Relaxed structures from a DFT study of one Rh atom on free-standing pristine monolayer 1H-TaS2

They can include metastable forms and reference structures, such as a clean host or a free molecule. Learned potentials proposed many of the starting structures, and made any amorphous part.

A slab (RhS32Ta16, net moment 2 μB), relaxed in rev-vdW-DF2:
49
Lattice="13.3021 0 0 -6.6511 11.52 0 0 0 17" pbc="T T F"
S 1.66 0.968 6.348
S 4.981 6.719 6.347
S 4.994 0.963 6.353
S 8.307 0.965 6.361
S 11.639 0.984 6.373
S -0.004 3.846 6.396
S 3.327 3.839 6.376
S 6.651 3.834 6.355
S 9.97 3.849 6.414
S -1.673 6.726 6.442
S 1.656 6.722 6.395
S 8.32 6.724 6.39
S -3.325 9.593 6.391
S -0.011 9.601 6.414
S 3.304 9.588 6.374
S 6.674 9.586 6.388
Ta 0.033 1.897 7.947
Ta 3.346 1.906 7.934
Ta 6.627 1.933 7.936
Ta 1.692 4.785 7.95
Ta 5.01 4.791 7.934
Ta 6.609 7.639 7.949
Ta 3.362 7.661 7.947
Ta -4.974 10.617 7.948
Ta 4.983 10.563 7.858
Ta 9.951 1.883 7.955
Ta -1.654 4.764 7.977
Ta 8.248 4.797 7.952
Ta -3.374 7.707 7.977
Ta 0.036 7.689 7.977
Ta -1.691 10.619 7.952
Ta 1.681 10.602 7.955
S 1.676 0.979 9.531
S 4.992 0.978 9.526
S 8.29 0.974 9.53
S 11.646 1.019 9.503
S 0.02 3.841 9.52
S 3.339 3.832 9.5
S 6.637 3.828 9.525
S 9.945 3.847 9.508
S -1.674 6.727 9.519
S 1.672 6.703 9.522
S 4.979 6.699 9.532
S 8.302 6.706 9.529
S -3.319 9.618 9.528
S -0.022 9.624 9.508
S 3.278 9.564 9.502
S 6.699 9.572 9.485
Rh 4.993 10.557 10.653

A slab (RhS32Ta16, net moment 2 μB), relaxed in rev-vdW-DF2:
49
Lattice="13.3021 0 0 -6.6511 11.52 0 0 0 17" pbc="T T F"
S 6.615 3.827 6.347
S -3.367 9.579 6.348
S 1.608 0.929 6.373
S 4.978 0.926 6.387
S 8.28 0.933 6.389
S 11.594 0.942 6.414
S -0.041 3.824 6.361
S 3.291 3.844 6.373
S 9.949 3.823 6.353
S -1.696 6.693 6.353
S 1.622 6.709 6.414
S 4.95 6.706 6.394
S 8.282 6.699 6.376
S -0.027 9.583 6.389
S 3.281 9.587 6.441
S 6.61 9.581 6.394
Ta 3.287 1.903 7.857
Ta 6.633 1.957 7.948
Ta -1.722 4.795 7.936
Ta 4.988 4.758 7.946
Ta 8.302 4.766 7.934
Ta -3.337 7.648 7.934
Ta 6.646 7.644 7.949
Ta -4.986 10.522 7.946
Ta -1.738 10.498 7.948
Ta -0.015 1.941 7.955
Ta 9.912 1.959 7.951
Ta 1.603 4.744 7.954
Ta 3.301 7.624 7.976
Ta -0.1 7.657 7.951
Ta 1.58 10.568 7.977
Ta 4.99 10.55 7.976
S 1.582 0.905 9.502
S 5.003 0.912 9.484
S 8.287 0.958 9.529
S 11.583 0.964 9.507
S -0.058 3.834 9.529
S 6.631 3.839 9.53
S 9.947 3.838 9.526
S 3.299 3.879 9.502
S -1.71 6.688 9.526
S 1.597 6.708 9.507
S 4.974 6.701 9.52
S 8.294 6.692 9.499
S -3.369 9.559 9.53
S -0.045 9.565 9.529
S 3.28 9.587 9.518
S 6.627 9.563 9.52
Rh 3.297 1.897 10.652

A slab (RhS32Ta16, net moment 2 μB), relaxed in rev-vdW-DF2:
49
Lattice="13.3021 0 0 -6.6511 11.52 0 0 0 17" pbc="T T F"
S -0.002 4.126 6.65
S 3.363 3.853 6.905
S 6.648 3.876 6.917
S 9.94 3.859 6.915
S -1.703 6.8 6.942
S 1.694 6.804 6.937
S 1.835 0.89 6.995
S 5.025 0.899 6.978
S 8.276 0.898 6.981
S 11.476 0.903 7.001
S 5.015 6.769 6.995
S 8.281 6.767 7.005
S -0.008 9.595 7.013
S -3.385 9.641 7.105
S 3.386 9.646 7.1
S 6.648 9.672 7.148
Ta 0.013 2.074 7.838
Ta -1.686 4.826 8.418
Ta 1.698 4.82 8.414
Ta 3.483 1.982 8.544
Ta 6.649 1.998 8.501
Ta 9.822 1.978 8.543
Ta 5.005 4.812 8.508
Ta 8.28 4.784 8.516
Ta 0.001 7.636 8.535
Ta -3.353 7.645 8.583
Ta 3.335 7.646 8.575
Ta 6.645 7.675 8.62
Ta -1.646 10.525 8.593
Ta 1.646 10.524 8.591
Ta -5.025 10.541 8.795
Ta 5.011 10.551 8.791
S 0 3.68 9.803
Rh -0.005 1.11 10.008
S 5.093 0.969 10.109
S 8.205 0.965 10.104
S 3.29 3.881 10.062
S 6.645 3.859 10.098
S 10.016 3.884 10.061
S -1.65 6.648 10.081
S 1.645 6.65 10.079
S 4.973 6.676 10.138
S 8.317 6.674 10.139
S -0.006 9.54 10.143
S -3.273 9.506 10.196
S 3.27 9.509 10.192
S 2.205 0.851 10.333
S 6.647 9.502 10.329
S 11.089 0.853 10.35

A slab (RhS32Ta16, net moment 2 μB), relaxed in rev-vdW-DF2:
49
Lattice="13.3021 0 0 -6.6511 11.52 0 0 0 17" pbc="T T F"
S 0.692 4.133 6.126
S 3.53 3.653 7.19
S 1.652 6.91 7.202
S 5.054 6.673 7.319
S 1.692 0.843 7.384
S 5.052 0.865 7.407
S 8.388 0.947 7.427
S 11.675 1.037 7.357
S 6.712 3.755 7.413
S 0.035 9.58 7.414
S 3.381 9.605 7.392
Ta -0.927 3.368 7.489
S 8.353 6.653 7.465
S -3.303 9.497 7.465
S 6.663 9.545 7.457
S 10.016 3.817 7.614
S -1.622 6.49 7.587
Ta 1.815 4.832 8.386
Ta 3.336 1.784 8.897
Ta 5.005 4.763 8.881
Ta 3.395 7.615 8.863
Ta -0.006 7.681 8.95
Rh 0.055 1.402 9.037
Ta 6.698 1.836 8.999
Ta 6.639 7.573 8.975
Ta -4.961 10.512 9.019
Ta -1.635 10.496 9.004
Ta 1.715 10.543 8.975
Ta 5.005 10.541 9.007
Ta 9.948 1.769 9.112
Ta 8.246 4.737 9.063
Ta -3.319 7.606 9.053
Ta -2.079 4.929 9.596
S 0.032 3.772 9.674
S 3.181 3.816 10.268
S 1.673 6.53 10.285
S 4.966 0.923 10.528
S 4.944 6.63 10.493
S 0.068 9.549 10.538
S 3.347 9.483 10.502
S 6.638 9.507 10.545
S 11.661 0.85 10.648
S 1.739 0.865 10.586
S 8.292 0.858 10.621
S 6.544 3.767 10.551
S 8.291 6.673 10.599
S -3.324 9.538 10.575
S -1.565 6.885 10.778
S 9.781 3.641 10.874

A slab (RhS32Ta16, net moment 2 μB), relaxed in rev-vdW-DF2:
49
Lattice="13.3021 0 0 -6.6511 11.52 0 0 0 17" pbc="T T F"
S 0.092 4.769 6.227
S 11.481 0.895 6.608
S 1.476 1.513 6.702
S 10.019 3.833 6.806
S 3.483 3.928 6.777
S 5.022 0.846 6.989
S 8.31 0.825 7.034
S 6.706 3.816 6.997
S -1.759 6.991 7.04
S 1.771 7.034 7.03
Ta -0.535 2.794 7.141
S 0.012 9.653 7.144
S 5.07 6.785 7.171
S 8.296 6.769 7.182
S 3.467 9.631 7.399
S -3.471 9.679 7.359
S 6.653 9.592 7.468
Rh -0.029 0.424 8.17
Ta 1.758 4.922 8.215
Ta 3.379 2 8.305
Ta 9.931 1.956 8.435
Ta -1.765 4.995 8.409
Ta 6.677 1.93 8.549
Ta 8.402 4.726 8.572
Ta 5.005 4.776 8.555
Ta 0.004 7.726 8.662
Ta -1.645 10.534 8.739
Ta -3.343 7.613 8.813
Ta 3.375 7.563 8.809
Ta 1.65 10.53 8.767
Ta 6.697 7.479 8.895
Ta -4.997 10.134 9.218
Ta 5.001 10.101 9.25
S 0.032 3.671 9.368
S 1.649 0.886 9.778
S 11.669 0.853 9.853
S 3.203 3.775 9.921
S 10.103 3.779 10.044
S 4.901 1.036 10.087
S 6.683 3.77 10.121
S 1.596 6.512 10.118
S 8.385 1.002 10.153
S -1.567 6.617 10.215
S 4.967 6.459 10.34
S 8.383 6.472 10.334
S -0.007 9.581 10.303
S 3.124 9.394 10.537
S -3.124 9.457 10.518
S 6.67 9.217 10.773

A slab (RhS32Ta16, net moment 2 μB), relaxed in rev-vdW-DF2:
49
Lattice="13.3021 0 0 -6.6511 11.52 0 0 0 17" pbc="T T F"
S 1.623 1.35 6.434
S 11.685 1.358 6.436
S 0.001 4.474 6.474
S 3.401 3.974 6.764
S 9.902 3.974 6.764
S 4.982 0.863 6.855
S 8.331 0.866 6.852
S 6.653 3.825 6.934
S -1.711 6.934 6.957
S 1.713 6.936 6.958
S 0.007 9.635 6.985
S 5.038 6.733 7.059
S 8.27 6.732 7.052
S 6.651 9.436 7.168
S -3.438 9.604 7.155
S 3.443 9.609 7.164
Rh -0.001 0.206 7.826
Ta 0.004 2.632 7.816
Ta 3.313 2.024 8.207
Ta 9.99 2.03 8.211
Ta 6.658 1.911 8.418
Ta -1.778 4.943 8.367
Ta 1.779 4.944 8.363
Ta 4.961 4.778 8.518
Ta 8.341 4.784 8.518
Ta -0.001 7.719 8.566
Ta -1.651 10.534 8.564
Ta 1.652 10.544 8.567
Ta -3.36 7.559 8.675
Ta 3.363 7.562 8.677
Ta 6.657 7.466 8.762
Ta -5.004 10.056 8.953
Ta 5.013 10.056 8.965
S 1.563 0.866 9.525
S 11.734 0.864 9.524
S 0.002 3.912 9.809
S 4.876 1.001 9.941
S 8.434 1.006 9.948
S 3.242 3.737 9.947
S 6.654 3.721 10.037
S 10.061 3.742 9.95
S -1.605 6.661 10.122
S 1.607 6.66 10.121
S 0.005 9.64 10.142
S 4.953 6.506 10.258
S 8.355 6.504 10.262
S -3.147 9.472 10.33
S 3.149 9.473 10.334
S 6.658 9.261 10.566

A slab (RhS32Ta16, net moment 2 μB), relaxed in rev-vdW-DF2:
49
Lattice="13.3021 0 0 -6.6511 11.52 0 0 0 17" pbc="T T F"
Rh -0.007 0.011 6.736
S 1.939 1.108 6.818
S 11.359 1.118 6.811
S 6.659 9.294 6.818
S 0.01 3.901 6.989
S -1.653 6.718 7.049
S 1.674 6.713 7.041
S -3.261 9.566 6.976
S 0.005 9.603 7.041
S 3.279 9.565 6.986
S 5.047 0.983 7.087
S 8.26 0.979 7.092
S 6.654 3.844 7.122
S 3.38 3.874 7.08
S 9.935 3.88 7.087
S 4.987 6.661 7.086
S 8.327 6.662 7.087
Ta 0.014 2.02 8.509
Ta -4.883 10.497 8.497
Ta 4.91 10.495 8.505
Ta 3.32 1.919 8.621
Ta 9.996 1.915 8.618
Ta -1.646 4.79 8.603
Ta 1.674 4.792 8.602
Ta -3.328 7.689 8.6
Ta 0.02 7.686 8.6
Ta 3.334 7.683 8.603
Ta 6.655 7.69 8.623
Ta 1.68 10.545 8.604
Ta -1.666 10.561 8.599
Ta 6.656 1.932 8.693
Ta 4.993 4.796 8.692
Ta 8.312 4.792 8.691
S 1.619 0.926 10.054
S 11.7 0.926 10.051
S 6.66 9.657 10.056
S 4.964 0.94 10.199
S 8.346 0.94 10.194
S 0.008 3.817 10.162
S 3.304 3.822 10.206
S 10.012 3.825 10.198
S -1.65 6.725 10.157
S 1.663 6.718 10.167
S 4.994 6.751 10.202
S 8.323 6.753 10.199
S -3.339 9.612 10.161
S 0 9.596 10.165
S 3.351 9.611 10.163
S 6.654 3.845 10.264

A slab (RhS32Ta16, net moment 2 μB), relaxed in rev-vdW-DF2:
49
Lattice="13.3021 0 0 -6.6511 11.52 0 0 0 17" pbc="T T F"
S 8.065 0.818 6.651
S 4.899 0.955 6.944
S 6.615 3.863 6.916
S 4.956 6.705 6.918
S -0.057 9.531 6.94
S 3.332 9.561 6.907
S 11.786 0.845 6.996
S 3.268 3.845 7.008
S 9.944 4.011 7.002
S 1.634 6.673 6.998
S 8.349 6.784 6.983
S -3.324 9.609 7.014
S 6.723 9.599 6.981
S 1.597 0.992 7.106
S -0.064 3.807 7.148
S -1.672 6.645 7.102
Ta 9.85 1.833 7.838
Ta 6.618 1.929 8.419
Ta 1.665 10.52 8.416
Ta 4.985 4.837 8.518
Ta 8.185 4.904 8.544
Ta 6.582 7.642 8.503
Ta 3.325 7.659 8.511
Ta 5.014 10.392 8.546
Ta -1.625 10.582 8.538
Ta 3.342 1.96 8.585
Ta 1.664 4.808 8.621
Ta -3.302 7.714 8.592
Ta 0.034 7.688 8.577
Ta -4.948 10.564 8.595
Ta -0.001 1.962 8.795
Ta -1.642 4.784 8.792
S 8.453 1.04 9.804
Rh 10.674 2.327 10.009
S 5.058 0.985 10.083
S 6.631 3.784 10.063
S 3.367 3.86 10.14
S 4.969 6.715 10.101
S 1.694 6.755 10.14
S 8.256 6.811 10.105
S 6.698 9.505 10.111
S -3.276 9.635 10.145
S 0.052 9.65 10.08
S 3.272 9.61 10.064
S 1.77 0.961 10.198
S -1.612 6.812 10.193
S 12.005 0.544 10.333
S 0.084 3.893 10.33
S 9.794 4.368 10.349

A slab (RhS32Ta16, net moment 2 μB), relaxed in rev-vdW-DF2:
49
Lattice="13.3021 0 0 -6.6511 11.52 0 0 0 17" pbc="T T F"
S 9.674 4.008 6.433
S 8.111 0.864 6.671
S 6.436 3.917 6.748
S -1.688 6.934 6.671
S 8.137 6.858 6.748
S 4.909 0.938 6.888
S 0.034 9.574 6.869
S -3.351 9.671 6.884
S 4.877 6.779 6.97
S 3.198 3.817 7.057
S 1.638 6.599 7.072
S 3.412 9.672 7.072
S 6.602 9.715 7.059
S 1.725 0.918 7.184
S 11.604 1.089 7.478
S -0.137 3.796 7.476
Ta 9.544 2.19 8.039
Ta -2.118 5.03 8.039
Ta 8.123 4.9 8.244
Ta 6.566 2.017 8.33
Ta -3.458 7.7 8.33
Ta -0.026 7.689 8.446
Ta -1.632 10.537 8.439
Ta 1.636 10.566 8.446
Ta 4.944 4.793 8.492
Ta 6.636 7.712 8.492
Ta 3.496 1.947 8.639
Ta 3.323 7.674 8.604
Ta -4.926 10.388 8.638
Ta 1.739 4.727 8.798
Ta 5.082 10.519 8.799
Ta 0.611 1.562 9.17
Rh -1.491 2.774 9.173
S 8.377 1.06 9.846
S 9.83 3.918 9.834
S -1.724 6.606 9.846
S 5.196 0.891 10.042
S 6.677 3.874 9.951
S 8.294 6.67 9.951
S -3.167 9.445 10.045
S 0.027 9.578 10.021
S 4.973 6.724 10.09
S 3.478 3.832 10.242
S 1.565 6.753 10.154
S 6.731 9.466 10.24
S 3.242 9.658 10.156
S 2.204 0.642 10.521
S 11.996 0.801 10.567
S 0.309 3.601 10.567

A slab (RhS32Ta16, net moment 2 μB), relaxed in rev-vdW-DF2:
49
Lattice="13.3021 0 0 -6.6511 11.52 0 0 0 17" pbc="T T F"
S 3.269 4.122 6.117
S 5.095 0.788 6.21
S 11.531 0.944 6.421
S 8.276 0.997 6.43
S -0.086 3.867 6.364
S 6.647 3.874 6.407
S 1.598 6.8 6.384
S 9.924 3.897 6.461
S -1.76 6.758 6.501
S 8.283 6.804 6.509
S 5.005 6.856 6.452
S -0.061 9.566 6.461
S 3.317 9.647 6.485
S -3.479 9.69 6.716
S 6.723 9.744 6.738
S 1.603 0.97 7.332
Ta 3.665 2.22 7.377
Ta 1.566 4.91 7.888
Ta 4.99 4.888 7.933
Ta 6.583 1.937 7.955
Ta 9.929 1.922 7.991
Rh -0.463 2.121 7.974
Ta -1.666 4.799 8
Ta 8.247 4.867 8.03
Ta -0.034 7.64 8.029
Ta 3.255 7.684 8.002
Ta 1.589 10.58 8.001
Ta -3.397 7.662 8.142
Ta 6.642 7.687 8.123
Ta -1.634 10.559 8.053
Ta 4.89 10.63 8.109
Ta -5.016 10.409 8.621
S 4.75 1.043 9.408
S 3.305 3.825 9.37
S 8.227 0.999 9.547
Ta 1.751 1.996 9.512
S 6.592 3.835 9.532
S 11.532 0.994 9.628
S 0.077 3.762 9.647
S 9.944 3.859 9.551
S -1.67 6.668 9.616
S 1.633 6.67 9.573
S 4.909 6.711 9.584
S -0.02 9.582 9.596
S 3.225 9.598 9.588
S 8.265 6.686 9.688
S -3.141 9.513 9.81
S 6.403 9.52 9.814
S 1.577 0.221 10.883

A slab (RhS32Ta16, net moment 2 μB), relaxed in rev-vdW-DF2:
49
Lattice="13.3021 0 0 -6.6511 11.52 0 0 0 17" pbc="T T F"
S 1.868 0.848 6.717
S 11.406 0.853 6.713
S -0.018 4.106 6.712
S 4.994 0.996 6.835
S 8.284 0.993 6.834
S 6.642 3.857 6.823
S -1.701 6.739 6.834
S 1.677 6.735 6.832
S 4.977 6.733 6.825
S 8.3 6.729 6.823
S -3.348 9.587 6.834
S 3.325 9.59 6.831
S 3.278 3.832 6.864
S 10.003 3.832 6.86
S -0.014 9.615 6.878
S 6.64 9.655 6.864
Rh -0.013 1.934 7.407
Ta 3.3 1.869 8.414
Ta 9.974 1.874 8.413
Ta 6.642 1.952 8.393
Ta -1.618 4.835 8.413
Ta 1.584 4.829 8.41
Ta 4.981 4.812 8.387
Ta 8.304 4.813 8.389
Ta -0.006 7.635 8.397
Ta -3.352 7.682 8.393
Ta 3.328 7.686 8.391
Ta 6.643 7.691 8.387
Ta -4.951 10.618 8.414
Ta -1.73 10.605 8.399
Ta 1.704 10.597 8.397
Ta 4.93 10.623 8.41
Ta -0.014 1.934 9.703
S 3.299 3.845 9.942
S 9.983 3.843 9.948
S -0.013 9.614 9.909
S 6.639 9.631 9.942
S 5.012 0.992 9.963
S 8.267 0.99 9.962
S 6.641 3.865 9.956
S 4.983 6.73 9.952
S 8.293 6.726 9.956
S -1.706 6.755 9.962
S 1.684 6.751 9.96
S -3.336 9.573 9.963
S 3.314 9.576 9.961
S 1.929 0.813 10.288
S 11.345 0.813 10.287
S -0.014 4.179 10.287

A slab (RhS32Ta16, net moment 2 μB), relaxed in rev-vdW-DF2:
49
Lattice="13.3021 0 0 -6.6511 11.52 0 0 0 17" pbc="T T F"
S 11.274 0.538 6.658
S 9.88 3.896 6.663
S 0.184 4.368 6.655
S 8.206 0.962 6.786
S -1.72 6.811 6.787
S 4.923 0.987 6.911
S 3.346 3.78 6.931
S 6.598 3.857 6.857
S 5.002 6.712 6.88
S 1.716 6.814 6.888
S 8.275 6.757 6.86
S 3.273 9.506 6.886
S -3.384 9.644 6.908
S -0.055 9.633 6.858
S 6.712 9.611 6.932
Rh -0.716 2.334 6.987
S 1.513 1.046 7.174
Ta 9.977 1.962 8.195
Ta -1.696 4.777 8.193
Ta 6.649 1.955 8.409
Ta 8.304 4.803 8.373
Ta 1.802 4.9 8.45
Ta -3.353 7.671 8.411
Ta -0.035 7.705 8.4
Ta 1.627 10.573 8.399
Ta 4.986 4.849 8.479
Ta 3.396 7.639 8.49
Ta 6.609 7.656 8.48
Ta 4.972 10.389 8.45
Ta -1.716 10.587 8.458
Ta 3.348 1.909 8.568
Ta -4.968 10.546 8.569
Ta 0.124 1.846 9.152
S 10.036 3.806 9.841
S 8.384 0.991 9.895
S -1.656 6.641 9.896
S 11.498 0.844 9.994
S 5.079 0.957 10.047
S 6.697 3.842 9.986
S 0.03 4.018 9.993
S 8.337 6.678 9.984
S 1.627 6.786 10.008
S -0.004 9.604 9.97
S 3.25 9.597 10.009
S 3.359 3.854 10.076
S 5.016 6.703 10.089
S -3.279 9.524 10.051
S 6.655 9.563 10.077
S 1.901 0.824 10.345

A slab (RhS32Ta16, net moment 2 μB), relaxed in rev-vdW-DF2:
49
Lattice="13.3021 0 0 -6.6511 11.52 0 0 0 17" pbc="T T F"
S 1.918 0.824 6.753
S 5.179 0.837 6.794
S 8.23 0.915 6.871
S 11.377 0.923 6.899
S -0.062 3.906 6.945
S 6.586 3.858 6.928
S 9.889 3.861 6.931
S -1.726 6.739 6.92
S 8.253 6.744 6.943
S 1.605 6.797 6.885
S -3.317 9.578 6.921
S -0.008 9.572 6.895
S 3.285 9.603 6.939
S 3.175 3.733 6.985
S 4.934 6.711 6.955
S 6.642 9.685 6.975
Ta 3.875 1.737 8.501
Ta 6.684 1.93 8.501
Ta 9.667 1.925 8.501
Rh -0.982 2.248 8.501
Ta 1.327 2.253 8.499
Ta 4.917 4.717 8.501
Ta 8.226 4.807 8.501
Ta -1.759 4.888 8.502
Ta 1.632 5.045 8.502
Ta -3.363 7.703 8.501
Ta -0.069 7.742 8.501
Ta 3.291 7.68 8.502
Ta 6.612 7.69 8.501
Ta -1.663 10.457 8.501
Ta 1.593 10.51 8.501
Ta -4.932 10.595 8.501
Ta 4.897 10.613 8.501
S 3.176 3.733 10.018
S 4.934 6.711 10.048
S 6.641 9.685 10.027
S 8.23 0.915 10.131
S 11.377 0.923 10.103
S -0.062 3.905 10.058
S 6.587 3.858 10.075
S 9.889 3.86 10.072
S -1.725 6.739 10.084
S 8.253 6.744 10.06
S 1.606 6.797 10.118
S -3.317 9.578 10.081
S -0.008 9.572 10.108
S 3.285 9.603 10.064
S 1.916 0.826 10.247
S 5.178 0.836 10.208

A slab (RhS32Ta16, net moment 2 μB), relaxed in rev-vdW-DF2:
49
Lattice="13.3021 0 0 -6.6511 11.52 0 0 0 17" pbc="T T F"
S 6.643 3.843 6.738
S 4.959 0.942 6.802
S 8.34 0.943 6.801
S -0.003 3.82 6.84
S 3.294 3.826 6.798
S 10.005 3.825 6.803
S -1.662 6.724 6.838
S 1.653 6.725 6.839
S 4.985 6.754 6.798
S 8.315 6.754 6.803
S -3.348 9.613 6.837
S -0.003 9.596 6.838
S 3.343 9.61 6.839
S 1.61 0.931 6.944
S 11.694 0.93 6.946
S 6.65 9.659 6.946
Ta 6.653 1.93 8.308
Ta 4.987 4.8 8.31
Ta 8.305 4.791 8.308
Ta 3.314 1.916 8.378
Ta 9.987 1.911 8.381
Ta -1.653 4.796 8.398
Ta 1.661 4.794 8.399
Ta -3.334 7.692 8.4
Ta -0.005 7.68 8.402
Ta 3.329 7.683 8.399
Ta 6.648 7.69 8.38
Ta -1.677 10.561 8.4
Ta 1.67 10.557 8.397
Ta 0.007 2.027 8.496
Ta -4.891 10.505 8.498
Ta 4.898 10.508 8.492
S 5.04 0.983 9.912
S 8.256 0.983 9.914
S 6.644 3.843 9.878
S 3.37 3.876 9.918
S 9.928 3.878 9.912
S 4.978 6.662 9.919
S 8.32 6.661 9.913
S 0 3.905 10.015
S -1.668 6.718 9.959
S 1.663 6.72 9.957
S -3.272 9.569 10.022
S 0 9.604 9.957
S 3.27 9.569 10.012
S 1.925 1.118 10.182
S 11.364 1.125 10.187
S 6.647 9.288 10.183
Rh 13.292 -0.001 10.263

A slab (RhS32Ta16, net moment 2 μB), relaxed in rev-vdW-DF2:
49
Lattice="13.3021 0 0 -6.6511 11.52 0 0 0 17" pbc="T T F"
S 1.939 0.784 6.714
S 11.354 0.784 6.712
S -0.005 4.152 6.716
S 5.022 0.964 7.034
S 8.277 0.962 7.036
S 6.652 3.837 7.042
S -1.695 6.729 7.038
S 1.694 6.724 7.038
S 4.993 6.702 7.048
S 8.303 6.698 7.042
S -3.324 9.546 7.038
S 3.325 9.548 7.039
S 3.308 3.818 7.057
S 9.993 3.815 7.051
S -0.003 9.585 7.089
S 6.649 9.603 7.057
Ta -0.004 1.907 7.296
Ta 3.313 1.843 8.585
Ta 9.984 1.845 8.586
Ta 6.65 1.922 8.605
Ta -1.61 4.81 8.588
Ta 1.596 4.804 8.59
Ta 4.991 4.783 8.612
Ta 8.315 4.785 8.61
Ta 0.006 7.609 8.603
Ta -3.344 7.653 8.607
Ta 3.338 7.657 8.609
Ta 6.654 7.663 8.612
Ta -4.941 10.588 8.586
Ta -1.716 10.579 8.601
Ta 1.713 10.572 8.602
Ta 4.939 10.596 8.589
Rh -0.004 1.904 9.592
S 3.288 3.805 10.136
S 10.013 3.803 10.139
S -0.004 9.586 10.123
S 6.65 9.627 10.136
S 5.005 0.968 10.167
S 8.293 0.966 10.165
S 6.653 3.829 10.175
S -1.69 6.713 10.166
S 1.688 6.708 10.169
S 4.987 6.705 10.173
S 8.31 6.701 10.176
S -3.336 9.559 10.164
S 3.334 9.562 10.167
S 1.879 0.821 10.28
S 11.414 0.825 10.288
S -0.008 4.078 10.285
